Relaxed structures: amorphous SiO2/HfO2 with an oxide layer of 75% Na and 25% Zr

Each slab has the added oxide between SiO2 below and HfO2 above. Learned potentials melted, quenched and relaxed it. DFT then relaxed only its middle, for up to 12 steps.

A slab (Hf24Na6O103Si24Zr2), relaxed in r2SCAN:
159
Lattice="10.5 0 0 0 10.5 0 0 0 28" pbc="T T F"
O 8.038 7.598 5.022
O 9.515 9.741 5.044
O 1.297 8.131 5.107
O 1.614 5.299 5.224
O 1.598 0.231 5.272
O 8.597 4.931 5.407
O 2.584 2.646 5.521
O 6.602 9.758 5.501
Si 0.568 9.525 5.605
Si 8.099 9.102 5.652
Si 1.216 6.733 5.948
O 4.185 0.449 5.982
O 0.085 3.268 6.019
Si 1.607 3.85 6.029
Si 8.619 6.443 5.986
Si 2.69 1.112 6.104
O 10.165 6.702 6.387
Si 9.147 3.828 6.483
O 7.977 2.748 6.649
Si 5.559 10.349 6.64
O 0.426 9.484 7.231
O 2.138 6.81 7.283
O 8.351 9.051 7.263
O 6.371 1.012 7.388
O 7.773 6.522 7.358
O 2.039 4.202 7.548
O 2.243 1.185 7.674
O 9.152 0.88 7.849
Si 7.746 1.691 7.844
O 5.19 9.317 7.872
O 9.245 4.48 7.991
Si 9.56 9.828 8.019
Si 2.451 5.575 8.296
Si 8.066 5.465 8.539
O 4.051 5.562 8.541
O 4.361 2.939 8.581
O 6.657 4.666 8.618
Si 3.255 1.747 8.921
Si 5.063 4.374 9.079
O 7.547 2.255 9.332
Si 5.174 9.805 9.436
O 4.05 0.463 9.471
Na 0.28 3.524 9.619
O 9.693 9.463 9.578
O 1.627 5.582 9.695
O 8.614 6.046 9.914
O 2.208 2.213 10.075
O 6.567 10.404 10.063
O 4.855 8.483 10.275
Si 7.25 1.311 10.643
O 4.853 4.435 10.674
Si 9.86 10.204 11.029
O 0.867 0.242 11.149
O 8.739 0.86 11.155
Si 1.7 6.207 11.228
O 3.023 7.057 11.385
O 0.456 7.223 11.355
Si 1.905 1.449 11.542
Si 8.555 5.481 11.453
O 9.78 4.426 11.643
O 7.19 4.72 11.617
O 6.374 2.025 11.715
Si 4.412 7.79 11.68
Si 5.642 5.001 11.978
O 5.49 6.628 12.05
O 3.246 1.009 12.244
O 9.497 9.175 12.241
O 0.983 2.53 12.325
O 1.628 5.035 12.333
O 8.62 6.773 12.412
Na 6.88 9.273 12.543
Si 9.988 7.654 12.587
Si 0.426 3.985 12.763
O 4.439 8.874 12.828
O 5.289 4.282 13.348
Hf 6.255 2.483 13.753
O 8.152 3.028 13.769
O 6.026 0.434 13.885
Zr 3.986 0.061 13.966
O 0.11 7.353 14.004
O 0.067 3.96 14.306
O 1.97 0.243 14.454
O 4.228 2.034 14.972
Na 1.806 2.45 15.062
O 8.276 5.75 15.359
Hf 8.722 3.877 15.496
Na 7.431 0.273 15.559
O 3.759 9.264 15.637
Na 5.921 5.994 15.728
O 6.755 2.731 15.761
O 10.09 9.252 15.781
Zr 9.965 6.971 15.928
Hf 1.641 9.663 16.01
O 10.459 5.047 16.702
Hf 4.961 2.382 16.789
O 1.278 7.68 16.798
O 0.74 0.674 17.084
O 6.263 7.865 17.119
O 5.576 0.464 17.202
O 5.35 4.315 17.342
O 8.371 0.793 17.448
O 8.999 7.797 17.478
Hf 4.63 8.953 17.501
O 8.448 3.612 17.617
Hf 9.608 9.794 17.725
O 3.188 2.274 17.882
O 2.728 9.808 18.008
O 3.627 7.354 18.279
Hf 10.073 4.511 18.545
Hf 1.838 1.13 18.685
Hf 6.837 4.345 18.707
Hf 1.813 7.812 18.735
Hf 6.914 0.548 18.773
Na 3.534 4.88 18.822
Hf 7.396 7.555 18.781
O 8.446 5.727 18.966
O 6.102 2.455 19.153
O 0.484 2.663 19.179
O 0.76 6.081 19.203
O 8.18 9.448 19.157
O 0.531 9.523 19.214
O 5.936 6.073 19.302
O 5.641 9.46 19.263
O 1.845 0.793 20.884
O 7.096 0.793 20.888
O 1.843 4.293 20.886
O 7.095 4.293 20.89
O 1.846 7.793 20.883
O 7.097 7.792 20.888
O 4.567 0.793 21.081
O 9.817 0.793 21.077
O 4.565 4.291 21.08
O 9.815 4.294 21.081
O 4.569 7.792 21.079
O 9.816 7.794 21.08
Hf 0.431 2.544 21.367
Hf 5.683 2.543 21.373
Hf 0.431 6.045 21.367
Hf 5.682 6.041 21.371
Hf 0.433 9.543 21.365
Hf 5.683 9.543 21.37
Hf 3.095 0.791 22.47
Hf 8.348 0.791 22.471
Hf 3.094 4.29 22.471
Hf 8.345 4.292 22.474
Hf 3.096 7.792 22.467
Hf 8.346 7.793 22.473
O 1.8 2.545 22.842
O 7.052 2.545 22.848
O 1.799 6.047 22.841
O 7.05 6.044 22.846
O 1.801 9.546 22.84
O 7.051 9.545 22.846
O 4.242 2.542 22.897
O 9.493 2.541 22.894
O 4.24 6.041 22.893
O 9.493 6.043 22.895
O 4.242 9.541 22.893
O 9.494 9.543 22.893

A slab (Hf24Na6O103Si24Zr2), relaxed in r2SCAN:
159
Lattice="10.5 0 0 0 10.5 0 0 0 28" pbc="T T F"
O 3.55 8.438 5.028
O 6.117 7.909 5.089
O 0.806 8.001 5.222
O 8.722 7.001 5.26
O 2.307 5.9 5.469
Si 2.321 7.546 5.65
O 5.354 0.035 5.687
O 6.654 5.325 5.73
Si 4.986 8.916 5.714
Si 7.18 6.887 5.82
O 6.625 2.439 6.092
Si 10.06 7.42 6.126
Si 6.469 0.862 6.612
O 7.717 10.283 6.556
O 0.992 3.598 6.663
Si 6.401 3.985 6.673
Si 1.484 5.181 6.717
O 0.138 6.085 6.887
O 4.889 4.062 7.242
O 9.618 8.591 7.178
O 7.299 7.582 7.306
O 2.421 7.739 7.265
O 4.834 8.659 7.321
Si 8.091 9.01 7.543
O 7.447 4.266 7.872
O 2.571 5.163 7.943
Si 1.266 2.675 7.998
O 0.709 1.144 8.11
Si 3.432 8.661 8.115
O 2.777 10.134 8.108
O 6.251 1.048 8.237
O 2.889 2.609 8.189
Si 3.678 4.028 8.309
O 7.68 9.481 9.024
Si 1.55 0.074 9.067
O 0.534 3.422 9.236
Si 7.55 4.854 9.385
Na 6.158 7.524 9.377
O 0.396 9.56 9.549
Si 6.935 0.352 9.576
O 8.434 6.207 9.571
O 3.865 8.339 9.628
O 4.029 4.083 9.868
O 8.453 3.732 10.074
O 6.149 5.261 10.086
O 7.986 1.307 10.3
O 2.513 0.091 10.445
Si 10.025 3.691 10.447
O 5.86 10.419 10.696
Si 3.113 9.112 10.904
O 10.389 5.148 11.05
Si 9.216 6.316 11.039
O 9.801 7.79 11.009
Si 4.857 4.827 11.067
Si 0.464 8.871 11.054
O 1.898 8.088 11.174
O 6.49 7.955 11.441
O 9.992 2.503 11.567
Si 8.514 1.728 11.8
O 3.898 5.91 11.756
Si 5.774 9.308 11.918
O 4.138 9.212 12.126
O 5.393 3.859 12.221
O 0.518 9.896 12.25
O 8.315 6.048 12.323
O 8.69 0.399 12.619
O 7.615 2.74 12.672
Si 6.199 3.113 13.434
Na 0.265 3.754 13.43
Zr 7.301 7.505 13.386
O 6.43 9.427 13.372
O 1.504 5.559 13.719
Hf 3.384 6.207 13.711
O 5.68 6.368 13.682
O 9.429 8.103 13.728
Hf 9.906 10.095 13.928
O 5.334 1.956 14.032
Na 3.238 1.262 14.485
O 2.096 7.89 14.565
O 0.857 0.842 14.699
O 6.789 4.113 14.717
Hf 0.223 6.881 14.682
Na 6.309 0.271 15.019
O 3.955 4.771 15.031
O 8.612 0.208 15.299
O 9.897 2.938 15.412
O 4.271 7.356 15.468
O 7.26 7.39 15.529
O 9.438 5.622 15.567
Hf 5.766 5.963 15.672
Si 0.574 1.896 15.908
Hf 8.299 3.981 16.044
Si 2.825 7.819 16.051
O 1.956 2.717 16.165
O 10.364 8.041 16.231
O 2.126 6.474 16.759
Hf 3.402 3.971 16.911
O 2.897 9.162 16.893
Hf 8.778 7.195 17.145
O 6.523 0.141 17.186
Hf 8.537 0.579 17.184
O 7.322 5.464 17.177
O 0.015 1.198 17.272
O 7.727 2.525 17.306
O 4.652 2.635 17.471
O 4.749 5.46 17.46
O 8.587 9.137 17.829
O 10.069 6.165 18.278
Hf 1.442 6.08 18.621
O 5.158 8.014 18.589
Hf 6.117 1.989 18.672
O 2.29 4.275 18.679
Na 1.227 2.196 18.849
Hf 6.684 9.324 18.778
Hf 3.566 9.444 18.795
Zr 6.065 5.845 18.947
Na 0.265 9.486 19.055
O 5.125 0.225 19.18
O 7.531 7.313 19.177
O 2.286 0.315 19.317
O 7.73 0.645 19.308
O 6.558 3.967 19.341
O 2.314 7.721 19.296
O 3.912 2.274 20.924
O 9.161 2.271 20.922
O 3.913 5.763 20.922
O 9.162 5.768 20.921
O 3.915 9.264 20.918
O 9.168 9.266 20.921
O 1.382 2.267 21.113
O 6.633 2.268 21.116
O 1.383 5.765 21.113
O 6.634 5.766 21.118
O 1.388 9.267 21.12
O 6.638 9.265 21.11
Hf 2.499 0.518 21.403
Hf 7.751 0.518 21.398
Hf 2.502 4.017 21.404
Hf 7.751 4.017 21.404
Hf 2.502 7.515 21.4
Hf 7.754 7.516 21.404
Hf 5.164 2.266 22.509
Hf 10.413 2.267 22.507
Hf 5.165 5.764 22.51
Hf 10.416 5.766 22.507
Hf 5.167 9.264 22.502
Hf 10.415 9.265 22.509
O 1.058 0.518 22.931
O 3.868 0.519 22.873
O 6.309 0.513 22.923
O 9.116 0.52 22.875
O 1.063 4.014 22.93
O 3.869 4.024 22.883
O 6.313 4.013 22.934
O 9.12 4.024 22.88
O 1.064 7.514 22.93
O 3.872 7.517 22.872
O 6.314 7.518 22.93
O 9.122 7.518 22.879

A slab (Hf24Na6O103Si24Zr2), relaxed in r2SCAN:
159
Lattice="10.5 0 0 0 10.5 0 0 0 28" pbc="T T F"
O 10.174 3.996 5.018
O 0.719 6.55 5.086
O 10.313 9.225 5.179
O 7.575 3.194 5.32
O 9.475 1.37 5.409
O 2.319 4.42 5.396
O 6.128 1.006 5.496
Si 9.132 2.937 5.726
O 4.923 3.544 5.671
Si 0.816 5 5.65
Si 0.765 8.012 5.79
O 2.261 8.677 5.85
O 4.152 6.164 5.939
Si 6.217 2.586 5.997
Si 10.264 0.127 6.063
O 5.412 8.695 6.073
O 3.888 0.28 6.249
Si 3.755 4.588 6.169
O 1.303 0.606 6.279
Si 5.433 10.312 6.39
Si 2.505 10.096 6.652
Si 4.936 7.294 6.815
O 0.504 5.069 7.248
O 9.269 3.171 7.331
O 6.242 6.45 7.262
O 0.287 7.834 7.334
O 9.679 10.195 7.526
O 6.409 2.52 7.622
O 3.454 4.271 7.733
O 8.171 8.088 7.684
O 6.099 10.469 7.873
Si 9.75 4.507 8.116
O 4.032 7.667 8.119
Si 9.619 8.668 8.084
O 8.523 5.543 8.242
O 2.544 9.824 8.244
Si 7.463 6.754 8.255
Si 6.594 1.3 8.683
O 2.021 6.515 8.813
Si 2.678 8.067 8.864
Si 2.811 5.03 9.116
O 8.108 1.153 9.222
Na 3.201 1.59 9.5
O 1.884 3.654 9.573
O 10.021 8.627 9.634
O 10.018 4.408 9.698
O 7.036 6.917 9.802
O 5.627 1.534 9.96
O 3.769 5.352 10.307
O 2.699 8.462 10.396
Si 0.555 3.474 10.509
O 10.238 2.07 10.565
Si 8.805 1.327 10.693
Na 5.729 4.754 10.808
Si 9.841 8.968 11.222
O 2.357 0.615 11.268
Si 7.182 7.411 11.357
O 9.127 10.404 11.366
O 6.048 8.559 11.474
Si 5.995 1.812 11.591
O 7.647 2.027 11.596
Si 2.328 9.579 11.558
O 8.707 7.902 11.73
O 0.944 3.929 11.999
O 0.794 8.973 11.956
O 5.191 3.046 12.089
Na 2.87 6.401 12.216
O 6.848 6.131 12.282
O 5.593 0.451 12.386
O 3.592 9.188 12.571
Si 5.224 9.396 12.614
Na 3.222 2.101 12.925
O 9.204 4.167 13.386
Si 0.316 4.213 13.507
Hf 7.616 5.19 13.9
O 0.916 5.638 13.941
O 5.735 8.86 14.037
O 3.193 7.081 14.438
O 0.798 3.061 14.525
O 6.476 4.051 14.927
Na 9.556 1.618 15.145
O 8.319 6.549 15.06
O 3.113 1.868 15.177
Na 7.698 8.916 15.332
Zr 4.455 8.229 15.519
Hf 1.814 6.315 15.623
O 9.6 10.052 15.78
O 3.624 9.914 15.991
O 2.901 4.703 16.249
Si 3.867 0.972 16.326
Hf 1.831 2.925 16.287
O 5.374 1.47 16.456
O 0.425 7.529 16.478
Zr 6.489 3.122 16.718
O 8.099 2.006 16.759
O 0.276 4.905 16.792
O 5.944 8.084 16.799
Hf 9.145 6.35 16.89
O 3.274 7.163 17.033
O 0.485 1.684 17.137
O 7.845 4.843 17.224
Hf 10.207 9.272 17.324
O 2.997 1.422 17.628
O 8.576 8.129 17.608
O 5.32 4.389 18.045
Hf 3.52 5.182 18.2
O 1.657 9.673 18.372
O 2.155 3.546 18.477
Hf 8.338 1.392 18.643
Hf 6.429 8.524 18.658
O 7.247 10.298 18.712
Hf 1.305 1.195 18.822
Hf 0.494 4.717 18.799
Hf 2.965 8.192 18.798
O 1.775 6.261 18.938
O 7.037 2.845 19.02
O 9.441 5.953 19.049
O 9.963 0.034 19.069
Hf 7.248 4.902 19.113
O 4.546 9.407 19.109
O 10.053 2.874 19.305
O 4.325 6.639 19.317
O 6.838 6.727 19.361
O 3.147 1.237 20.873
O 8.398 1.239 20.878
O 3.139 4.723 20.876
O 8.389 4.723 20.878
O 3.146 8.227 20.875
O 8.398 8.227 20.876
O 0.421 1.229 21.068
O 5.672 1.232 21.071
O 0.415 4.726 21.073
O 5.665 4.731 21.077
O 0.422 8.224 21.065
O 5.668 8.228 21.072
Hf 4.551 2.98 21.363
Hf 9.798 2.976 21.364
Hf 4.551 6.479 21.363
Hf 9.803 6.475 21.361
Hf 4.557 9.982 21.36
Hf 9.808 9.976 21.358
Hf 1.889 1.228 22.456
Hf 7.14 1.232 22.46
Hf 1.884 4.724 22.46
Hf 7.135 4.729 22.464
Hf 1.888 8.224 22.456
Hf 7.138 8.229 22.458
O 3.175 2.978 22.834
O 8.425 2.98 22.839
O 3.176 6.477 22.831
O 8.428 6.477 22.829
O 3.179 9.98 22.824
O 8.431 9.981 22.825
O 0.734 2.975 22.89
O 5.984 2.98 22.892
O 0.737 6.477 22.888
O 5.987 6.484 22.893
O 0.741 9.974 22.883
O 5.991 9.98 22.886

A slab (Hf24Na6O103Si24Zr2), relaxed in r2SCAN:
159
Lattice="10.5 0 0 0 10.5 0 0 0 29" pbc="T T F"
O 3.506 0.895 5.418
O 6.03 0.002 5.545
O 8.492 1.073 5.646
O 0.724 1.404 5.569
O 3.828 8.836 5.857
Si 4.524 10.298 6.081
Si 2.151 1.126 6.301
Si 9.848 1.529 6.426
O 1.508 7.546 6.419
Si 7.138 0.727 6.491
O 4.62 3.964 6.53
O 7.426 4.479 6.475
O 1.972 4.996 6.627
O 9.909 5.659 6.709
O 9.697 3.078 6.832
Si 2.565 8.672 6.902
O 1.912 10.171 7.023
O 6.497 2.115 7.062
Si 6.124 3.7 7.133
Si 0.924 6.165 7.093
O 2.488 2.455 7.197
Si 3.104 3.962 7.198
Si 8.919 4.444 7.18
O 4.598 0.019 7.719
O 9.974 0.565 7.739
O 7.571 10.186 7.675
O 3.237 8.404 8.376
Si 8.942 10.105 8.557
O 6.092 4.233 8.677
O 3.309 4.565 8.663
O 0.801 6.593 8.662
O 8.658 4.427 8.799
O 9.435 8.549 8.791
Si 4.135 9.627 9.004
O 5.551 8.87 9.426
Si 7.367 3.998 9.628
Na 1.431 2.055 9.788
O 0.505 4.074 9.798
O 8.823 0.338 10.01
O 7.253 2.423 10.02
Si 0.658 5.61 9.974
O 3.406 10.336 10.201
Si 3.204 4.569 10.335
Si 9.346 8.008 10.365
O 2.145 5.812 10.742
O 9.889 6.493 10.676
O 7.759 8.166 10.789
Si 6.329 8.963 10.816
Si 7.722 1.139 10.876
O 7.274 4.948 10.931
O 4.638 5.124 10.992
O 2.978 3.171 11.063
O 6.522 0.073 11.161
Na 2.67 8.108 11.267
O 10.277 8.918 11.348
Na 4.327 1.407 11.434
Si 5.95 4.916 11.873
O 5.306 8.362 11.913
O 8.194 1.733 12.296
O 6.139 3.512 12.713
Na 9.131 6.17 12.937
O 6.099 6.121 12.958
Si 10.345 9.029 12.997
Si 5.155 7.448 13.247
O 0.447 0.002 13.313
Si 7.434 2.679 13.386
Na 2.28 3.415 13.352
O 3.635 6.998 13.448
O 0.779 7.821 13.52
O 8.835 8.971 13.567
O 8.511 3.844 13.836
O 0.445 5.035 13.984
O 0.105 2.411 14.325
O 5.817 8.36 14.44
Si 0.785 0.953 14.574
O 2.392 1.219 14.591
O 6.785 1.839 14.558
Si 9.999 3.888 14.633
Zr 1.963 6.56 14.704
Na 6.711 5.041 14.819
O 8.267 6.644 15.081
Zr 7.846 8.684 15.293
O 2.822 4.732 15.473
O 2.841 8.23 15.732
O 0.499 0.345 16.048
O 5.366 6.37 16.125
O 9.724 4.233 16.186
O 4.742 0.055 16.345
O 7.983 0.141 16.337
Hf 4.822 8.357 16.317
O 0.929 6.77 16.441
Hf 2.869 0.961 16.539
Hf 6.259 1.627 16.51
O 4.222 2.536 16.453
O 9.327 8.378 16.546
O 6.622 3.64 16.673
Hf 9.407 6.24 16.683
Si 3.204 3.839 16.787
O 6.595 8.559 17.238
O 1.92 2.866 17.27
Hf 5.926 5.233 17.577
Hf 9.583 10.162 17.558
Hf 1.945 8.216 17.657
O 3.966 4.68 17.94
O 7.769 6.291 17.874
O 2.328 10.122 17.874
O 3.899 7.717 18.023
O 9.799 1.485 18.493
O 6.674 1.692 18.521
O 10.327 5.435 18.51
O 0.166 8.546 18.596
Hf 0.241 3.434 18.724
Hf 7.162 7.928 19.107
O 8.282 9.918 19.183
O 5.789 6.168 19.425
Hf 8.097 1.453 19.717
O 2.076 7.345 19.717
Hf 0.088 6.849 19.862
Hf 4.111 7.085 19.885
O 9.008 3.348 19.951
O 1.612 3.826 19.955
O 5.41 8.651 20.012
O 8.814 7.51 20.153
O 3.693 0.15 21.571
O 0.198 0.152 21.567
O 7.197 0.151 21.573
O 0.199 5.401 21.563
O 3.684 5.401 21.564
O 7.189 5.4 21.559
O 0.198 2.874 21.766
O 3.696 2.874 21.764
O 7.2 2.875 21.761
O 0.192 8.126 21.759
O 3.692 8.125 21.765
O 7.193 8.124 21.756
Hf 5.446 3.99 22.045
Hf 8.95 3.989 22.048
Hf 1.947 3.992 22.052
Hf 1.942 9.242 22.052
Hf 5.444 9.242 22.055
Hf 8.944 9.242 22.051
Hf 0.192 6.656 23.148
Hf 3.69 6.652 23.149
Hf 7.191 6.655 23.144
Hf 0.198 1.403 23.155
Hf 3.697 1.405 23.155
Hf 7.199 1.407 23.155
O 1.945 0.111 23.527
O 5.446 0.112 23.528
O 8.951 0.112 23.525
O 1.943 5.362 23.525
O 5.439 5.361 23.514
O 8.943 5.364 23.515
O 1.949 2.554 23.582
O 5.45 2.554 23.575
O 8.947 2.555 23.582
O 1.939 7.805 23.578
O 5.444 7.802 23.577
O 8.94 7.804 23.576

A slab (Hf24Na6O103Si24Zr2), relaxed in r2SCAN:
159
Lattice="10.5 0 0 0 10.5 0 0 0 28" pbc="T T F"
O 3.889 1.062 5.14
O 4.682 3.587 5.056
O 5.248 6.187 5.134
O 7.399 4.626 5.168
O 4.439 8.883 5.23
O 2.062 2.992 5.493
O 0.279 1.008 5.573
Si 5.783 4.693 5.551
O 9.86 3.636 5.744
Si 3.622 2.554 5.779
O 8.658 9.953 5.829
O 9.553 6.292 5.902
Si 5.192 7.603 5.928
Si 4.602 10.347 5.938
O 6.201 0.14 6.105
Si 0.587 2.57 6.065
Si 8.778 4.847 6.069
O 6.732 8.081 6.205
O 0.325 8.695 6.34
Si 10.162 10.208 6.37
Si 7.301 9.563 6.608
Si 10.303 7.266 6.994
O 5.727 4.439 7.144
O 4.367 7.405 7.299
O 3.867 2.398 7.399
O 4.069 10.345 7.483
O 8.222 4.952 7.615
O 1.017 6.368 7.61
O 0.714 2.523 7.681
O 10.142 0.188 7.924
O 9.318 7.638 8.238
O 7.586 9.566 8.21
Si 6.739 4.906 8.302
Si 4.22 1.172 8.425
Si 10.347 1.604 8.692
Si 4.479 6.776 8.772
O 8.865 2.253 8.938
O 3.264 5.687 8.909
O 5.987 6.192 8.948
O 5.682 1.264 9.106
Si 1.586 5.877 9.05
Na 2.491 3.23 9.156
Si 8.538 8.658 9.227
O 6.848 3.892 9.53
O 3.128 1.078 9.584
O 0.984 4.578 9.647
O 4.18 7.913 9.875
O 1.301 7.154 10.045
O 0.523 1.748 10.147
Si 8.083 3.03 10.126
O 9.605 9.485 10.154
O 7.663 7.859 10.351
Si 6.041 1.016 10.703
O 1.727 9.953 10.726
O 8.985 4.097 10.952
O 6.478 10.002 10.972
O 7.308 1.97 11.089
Si 3.125 0.425 11.151
Si 0.265 9.597 11.281
O 4.668 1.335 11.491
Si 4.055 8.065 11.483
Si 1.287 6.995 11.639
Si 6.935 8.597 11.648
Si 0.698 1.685 11.77
O 3.813 9.602 11.878
O 5.552 7.681 12.024
O 2.291 1.53 12.092
O 2.858 7.13 12.138
Si 10.005 4.435 12.191
O 0.663 5.607 12.182
O 0.373 8.235 12.201
O 10.375 0.368 12.263
Na 6.906 5.523 12.349
O 0.264 3.031 12.524
Na 4.035 2.979 12.828
O 7.719 8.652 12.994
O 9.032 4.858 13.389
O 5.248 4.594 13.593
Na 9.446 8.485 14.303
Na 5.931 8.303 14.534
Na 2.166 6.239 14.701
O 7.321 6.457 15.293
O 10.496 6.662 15.339
Zr 5.644 5.148 15.353
Zr 8.97 5.232 15.401
O 4.247 6.749 15.37
O 7.382 3.728 15.643
O 5.067 3.734 16.848
O 9.705 3.811 16.804
O 2.084 8.621 16.939
O 5.72 8.739 16.935
O 9.033 8.723 16.942
O 2.1 0.956 17.145
O 5.598 1.157 17.056
O 9.09 1.194 17.062
Hf 7.33 2.288 17.086
O 2.113 3.431 17.09
O 2.109 6.151 17.131
O 8.988 6.197 17.306
Hf 0.374 7.419 17.275
Hf 3.841 7.417 17.266
O 5.687 6.212 17.355
Hf 3.774 2.248 17.546
Hf 0.428 2.265 17.52
Hf 7.348 7.507 17.497
O 7.363 3.664 18.52
Hf 5.641 10.109 18.541
Hf 9.077 10.113 18.538
Hf 2.107 4.821 18.643
Hf 2.099 9.97 18.552
Hf 5.55 4.783 18.705
Hf 9.161 4.781 18.702
O 0.317 8.928 18.742
O 3.894 8.942 18.715
O 7.362 8.935 18.911
O 7.347 0.952 18.99
O 0.367 3.587 19.033
O 3.83 3.594 19.038
O 0.357 6.158 19.022
O 3.828 6.155 19.04
O 0.315 0.918 19.055
O 3.891 0.916 19.071
O 7.368 6.148 19.159
O 2.099 5.02 20.745
O 5.598 5.019 20.745
O 9.093 5.021 20.748
O 2.109 10.27 20.741
O 5.61 10.269 20.746
O 9.104 10.271 20.742
O 2.102 2.299 20.935
O 5.603 2.298 20.942
O 9.102 2.302 20.939
O 2.103 7.548 20.939
O 5.605 7.549 20.941
O 9.104 7.549 20.94
Hf 0.352 1.186 21.221
Hf 3.852 1.185 21.225
Hf 7.353 1.185 21.228
Hf 0.352 6.435 21.228
Hf 3.853 6.435 21.226
Hf 7.352 6.434 21.229
Hf 2.099 3.77 22.328
Hf 5.599 3.773 22.331
Hf 9.099 3.771 22.332
Hf 2.106 9.023 22.327
Hf 5.607 9.022 22.332
Hf 9.106 9.022 22.329
O 0.344 5.067 22.702
O 3.848 5.07 22.703
O 7.342 5.067 22.706
O 0.355 10.318 22.694
O 3.857 10.321 22.703
O 7.358 10.318 22.704
O 0.351 2.624 22.752
O 3.847 2.627 22.751
O 7.351 2.624 22.756
O 0.356 7.876 22.755
O 3.854 7.879 22.751
O 7.356 7.875 22.756

A slab (Hf24Na6O103Si24Zr2), relaxed in r2SCAN:
159
Lattice="10.5 0 0 0 10.5 0 0 0 28" pbc="T T F"
O 6.337 0.711 5.139
O 6.951 3.549 5.069
O 4.456 2.57 5.44
O 8.089 6.135 5.395
O 9.718 8.455 5.452
Si 6.037 2.273 5.581
O 7.079 8.586 5.621
O 1.895 8.942 5.604
O 0.237 0.528 5.746
Si 7.242 4.876 6.042
Si 8.378 7.651 5.987
Si 0.393 9.435 6.045
O 2.039 2.406 6.077
O 3.613 6.975 6.131
O 4.548 9.423 6.111
Si 6.135 9.835 6.061
O 5.799 5.492 6.435
Si 3.227 8.515 6.458
O 9.952 2.892 6.567
Si 0.662 1.818 6.652
Si 3.451 2.865 6.696
O 3.433 4.455 6.978
Si 4.321 5.8 7.001
O 6.229 2.314 7.178
O 8.01 4.345 7.386
O 8.595 7.397 7.574
O 6.647 10.227 7.558
O 0.296 9.447 7.658
Si 8.977 3.139 7.85
O 2.76 8.645 8.032
O 3.767 2.085 8.113
Si 6.831 1.205 8.179
O 0.946 1.65 8.263
O 8.358 1.677 8.281
O 4.397 6.359 8.498
Si 1.286 8.733 8.72
O 10.014 3.743 8.942
O 0.512 7.299 8.897
Si 9.405 7.416 8.959
O 6.243 1.071 9.649
Si 0.609 2.692 9.578
Si 3.636 2.676 9.632
O 4.684 3.918 9.609
Si 4.821 5.502 9.794
O 2.116 3.198 9.909
O 1.25 9.439 10.157
O 8.67 7.651 10.262
O 6.338 5.761 10.402
O 4.061 1.643 10.788
O 3.683 6.081 10.756
O 10.318 2.469 11.021
Si 5.504 0.885 11.098
Na 6.803 8.048 11.295
O 5.096 9.759 11.329
O 8.078 4.035 11.563
O 0.197 4.996 11.656
Si 6.827 5.061 11.845
O 1.202 7.431 11.821
Si 1.134 9.072 11.794
Si 9.703 3.721 11.99
O 6.402 1.353 12.285
Si 4.006 5.996 12.32
O 2.622 9.522 12.355
O 5.231 4.86 12.46
Si 1.032 6.044 12.601
Si 4.164 9.184 12.554
O 10.443 9.705 12.595
O 4.472 7.536 12.677
Na 8.621 0.591 12.78
O 7.392 6.126 12.923
O 2.598 5.51 12.968
O 9.834 3.385 13.548
O 0.237 6.203 13.989
O 4.726 9.663 13.995
Na 6.115 1.203 14.489
Si 7.158 5.828 14.581
Na 9.53 8.597 14.694
O 5.611 6.269 14.835
O 7.65 4.336 14.998
Na 3.614 4.968 14.953
O 8.125 0.081 15.107
Na 10.434 1.637 15.083
Zr 10.126 4.816 15.285
O 8.122 6.896 15.304
O 3.064 7.167 15.333
Zr 4.767 8.089 15.312
O 1.197 3.675 15.637
O 0.722 5.893 16.842
O 6.194 8.444 16.813
O 6.394 1.825 16.944
O 8.961 2.016 16.912
O 3.751 9.002 16.942
Hf 7.865 0.197 17.01
O 3.623 1.653 16.97
O 8.935 5.147 17.04
O 3.33 5.097 17.128
O 8.79 8.767 17.14
O 1.159 8.855 17.112
O 1.104 1.531 17.156
Hf 2.346 7.069 17.24
Hf 2.39 3.268 17.326
O 6.347 5.28 17.279
Hf 7.598 3.559 17.388
Hf 7.71 7.026 17.39
Hf 2.438 10.493 17.583
Hf 5.085 1.705 18.554
Hf 10.203 1.852 18.613
Hf 4.869 5.207 18.617
Hf 10.284 5.35 18.629
O 3.909 7.051 18.62
Hf 5.115 8.786 18.603
Hf 10.245 8.802 18.604
O 9.197 0.129 18.67
O 3.898 3.383 18.823
O 1.157 3.59 18.91
O 9.081 3.569 18.901
O 9.133 6.998 18.867
O 6.444 10.453 18.851
O 3.89 0.014 18.977
O 6.404 3.421 19.047
O 1.188 7.012 19.075
O 6.444 7.155 19.076
O 1.171 10.46 19.145
O 0.033 1.771 20.715
O 5.282 1.771 20.721
O 0.033 5.272 20.716
O 5.282 5.271 20.722
O 0.034 8.77 20.717
O 5.283 8.77 20.721
O 2.56 1.766 20.916
O 7.808 1.766 20.917
O 2.56 5.266 20.915
O 7.809 5.267 20.916
O 2.561 8.766 20.913
O 7.811 8.765 20.917
Hf 1.448 0.016 21.2
Hf 6.697 0.015 21.206
Hf 1.448 3.516 21.199
Hf 6.696 3.516 21.205
Hf 1.447 7.016 21.199
Hf 6.697 7.016 21.205
Hf 4.033 1.765 22.306
Hf 9.285 1.766 22.3
Hf 4.032 5.265 22.305
Hf 9.284 5.266 22.301
Hf 4.032 8.764 22.304
Hf 9.285 8.764 22.303
O 0.08 0.02 22.673
O 2.888 0.016 22.728
O 5.328 0.018 22.678
O 8.14 0.015 22.729
O 0.08 3.517 22.672
O 2.888 3.517 22.727
O 5.329 3.518 22.679
O 8.14 3.516 22.727
O 0.081 7.019 22.674
O 2.887 7.016 22.727
O 5.328 7.019 22.679
O 8.139 7.015 22.73
